Relaxed surfaces of NdHfSbO6 (P312)

Miller indices refer to the conventional cell with roughly a = 5.4 Å, c = 5.1 Å. A slab's termination, or an adsorbate's site, needn't be the most stable one. Unless it was free, the lattice is the bulk crystal's, which may come from another functional.

A (2-1-12) slab (4 Hf, 4 Nd, 24 O and 4 Sb atoms), relaxed in r2SCAN with the first 18 atoms held:
36
Lattice="7.3728 0 0 0 9.3144 0 0 0 23.6429" pbc="T T F"
O 5.869 4.595 10.365
O 5.726 1.728 10.499
O 5.647 7.648 10.572
Nd 0 0 10.902
Hf 3.686 1.552 10.902
Sb 3.686 7.762 10.902
O 1.725 7.648 11.231
O 1.647 1.728 11.304
O 1.504 4.595 11.439
O 3.908 9.253 12.204
O 3.764 6.385 12.339
O 3.686 2.991 12.412
Sb 1.725 3.105 12.741
Nd 5.412 4.657 12.741
Hf 1.725 6.21 12.741
O 7.137 2.991 13.07
O 7.059 6.385 13.144
O 6.915 9.253 13.278
O 5.293 4.604 7.816
O 0.144 2.932 8.647
O 0.252 6.302 8.748
Sb 5.688 3.148 9.062
Hf 5.728 6.124 9.074
Nd 1.789 4.717 9.174
O 3.744 2.901 9.281
O 3.609 6.363 9.478
O 3.362 9.264 9.715
O 2.05 4.607 13.928
O 1.803 1.705 14.165
O 1.668 7.559 14.362
Nd 3.623 0.06 14.469
Hf 7.056 1.466 14.569
Sb 7.096 7.806 14.581
O 5.16 1.644 14.895
O 5.268 7.59 14.996
O 0.119 9.262 15.827

A (2-1-12) slab (4 Hf, 4 Nd, 24 O and 4 Sb atoms), relaxed in r2SCAN with the first 21 atoms held:
36
Lattice="7.3728 0 0 0 9.3144 0 0 0 23.6429" pbc="T T F"
O 5.293 4.604 6.566
O 0.144 2.932 7.397
O 0.252 6.302 7.498
Sb 5.688 3.148 7.812
Hf 5.728 6.124 7.824
Nd 1.789 4.717 7.924
O 3.744 2.901 8.031
O 3.609 6.363 8.228
O 3.362 9.264 8.465
O 5.869 4.595 9.115
O 5.726 1.728 9.249
O 5.647 7.648 9.322
Nd 0 0 9.652
Hf 3.686 1.552 9.652
Sb 3.686 7.762 9.652
O 1.725 7.648 9.981
O 1.647 1.728 10.054
O 1.504 4.595 10.189
O 3.908 9.253 10.954
O 3.764 6.385 11.089
O 3.686 2.991 11.162
Nd 5.36 4.65 11.401
Sb 1.737 3.104 11.557
Hf 1.748 6.188 11.572
O 6.878 0.004 11.872
O 7.129 3.126 11.955
O 7.019 6.305 12.01
O 2.143 4.61 12.718
O 1.755 1.709 12.939
O 1.615 7.621 13.072
Nd 3.545 0.05 13.209
Sb 7.021 7.857 13.241
Hf 6.962 1.496 13.261
O 5.087 1.647 13.615
O 5.194 7.689 13.676
O 0.053 9.284 14.499

A (2-1-12) slab with H added as an adsorbate (1 H, 4 Hf, 4 Nd, 24 O and 4 Sb atoms, net moment 1 μB), relaxed in r2SCAN with the first 21 atoms held:
37
Lattice="7.3728 0 0 0 9.3144 0 0 0 23.6429" pbc="T T F"
O 5.293 4.604 6.566
O 0.144 2.932 7.397
O 0.252 6.302 7.498
Sb 5.688 3.148 7.812
Hf 5.728 6.124 7.824
Nd 1.789 4.717 7.924
O 3.744 2.901 8.031
O 3.609 6.363 8.228
O 3.362 9.264 8.465
O 5.869 4.595 9.115
O 5.726 1.728 9.249
O 5.647 7.648 9.322
Nd 0 0 9.652
Hf 3.686 1.552 9.652
Sb 3.686 7.762 9.652
O 1.725 7.648 9.981
O 1.647 1.728 10.054
O 1.504 4.595 10.189
O 3.908 9.253 10.954
O 3.764 6.385 11.089
O 3.686 2.991 11.162
Nd 5.387 4.665 11.382
Sb 1.721 3.141 11.537
Hf 1.739 6.229 11.586
O 7.113 3.091 11.896
O 7.036 6.298 12.049
O 6.876 9.158 11.967
O 2.136 4.629 12.716
O 1.715 1.775 12.944
O 1.791 7.68 13.042
Nd 3.449 0.241 13.154
Hf 6.942 1.44 13.197
Sb 7.186 7.762 13.494
O 5.095 1.7 13.624
O 5.043 7.794 13.794
H 4.815 7.108 14.431
O 0.121 0.08 14.571

A (2-1-12) slab with H added as an adsorbate (1 H, 4 Hf, 4 Nd, 24 O and 4 Sb atoms, net moment 1 μB), relaxed in r2SCAN with the first 21 atoms held:
37
Lattice="7.3728 0 0 0 9.3144 0 0 0 23.6429" pbc="T T F"
O 5.293 4.604 6.566
O 0.144 2.932 7.397
O 0.252 6.302 7.498
Sb 5.688 3.148 7.812
Hf 5.728 6.124 7.824
Nd 1.789 4.717 7.924
O 3.744 2.901 8.031
O 3.609 6.363 8.228
O 3.362 9.264 8.465
O 5.869 4.595 9.115
O 5.726 1.728 9.249
O 5.647 7.648 9.322
Nd 0 0 9.652
Hf 3.686 1.552 9.652
Sb 3.686 7.762 9.652
O 1.725 7.648 9.981
O 1.647 1.728 10.054
O 1.504 4.595 10.189
O 3.908 9.253 10.954
O 3.764 6.385 11.089
O 3.686 2.991 11.162
Nd 5.369 4.592 11.367
Sb 1.704 3.134 11.532
Hf 1.773 6.286 11.64
O 6.719 0.053 11.733
O 7.127 3.072 11.952
O 7.016 6.333 12.305
O 2.118 4.634 12.703
O 1.796 1.729 12.957
O 2.117 7.711 13.047
Nd 3.703 0.305 13.15
Hf 7.08 1.281 13.129
H 1.449 8.2 13.58
O 5.339 1.663 13.831
Sb 6.608 7.27 13.98
O 4.804 7.693 13.966
O 0.198 8.9 14.338

A (2-1-12) slab (4 Hf, 4 Nd, 24 O and 4 Sb atoms), relaxed in HSE06+D4 with the first 21 atoms held:
36
Lattice="7.3728 0 0 0 9.3144 0 0 0 23.6429" pbc="T T F"
O 5.293 4.604 6.566
O 0.144 2.932 7.397
O 0.252 6.302 7.498
Sb 5.688 3.148 7.812
Hf 5.728 6.124 7.824
Nd 1.789 4.717 7.924
O 3.744 2.901 8.031
O 3.609 6.363 8.228
O 3.362 9.264 8.465
O 5.869 4.595 9.115
O 5.726 1.728 9.249
O 5.647 7.648 9.322
Nd 0 0 9.652
Hf 3.686 1.552 9.652
Sb 3.686 7.762 9.652
O 1.725 7.648 9.981
O 1.647 1.728 10.054
O 1.504 4.595 10.189
O 3.908 9.253 10.954
O 3.764 6.385 11.089
O 3.686 2.991 11.162
Nd 5.363 4.653 11.388
Sb 1.737 3.106 11.543
Hf 1.747 6.185 11.563
O 6.879 0.01 11.85
O 7.134 3.129 11.939
O 7.018 6.307 11.998
O 2.134 4.603 12.703
O 1.748 1.71 12.913
O 1.596 7.624 13.048
Nd 3.544 0.055 13.193
Hf 6.96 1.5 13.239
Sb 7.013 7.867 13.204
O 5.088 1.637 13.588
O 5.196 7.699 13.64
O 0.043 9.28 14.465

A (2-1-12) slab with H added as an adsorbate (1 H, 4 Hf, 4 Nd, 24 O and 4 Sb atoms, net moment 1 μB), relaxed in HSE06+D4 with the first 21 atoms held:
37
Lattice="7.3728 0 0 0 9.3144 0 0 0 23.6429" pbc="T T F"
O 5.293 4.604 6.566
O 0.144 2.932 7.397
O 0.252 6.302 7.498
Sb 5.688 3.148 7.812
Hf 5.728 6.124 7.824
Nd 1.789 4.717 7.924
O 3.744 2.901 8.031
O 3.609 6.363 8.228
O 3.362 9.264 8.465
O 5.869 4.595 9.115
O 5.726 1.728 9.249
O 5.647 7.648 9.322
Nd 0 0 9.652
Hf 3.686 1.552 9.652
Sb 3.686 7.762 9.652
O 1.725 7.648 9.981
O 1.647 1.728 10.054
O 1.504 4.595 10.189
O 3.908 9.253 10.954
O 3.764 6.385 11.089
O 3.686 2.991 11.162
Nd 5.388 4.667 11.37
Sb 1.721 3.142 11.524
Hf 1.739 6.225 11.576
O 7.117 3.1 11.882
O 6.881 9.167 11.941
O 7.034 6.3 12.027
O 2.126 4.622 12.702
O 1.709 1.772 12.916
O 1.774 7.688 13.015
Nd 3.439 0.24 13.139
Hf 6.937 1.448 13.173
Sb 7.177 7.773 13.448
O 5.088 1.688 13.591
O 5.043 7.803 13.762
H 4.829 7.127 14.409
O 0.106 0.075 14.533
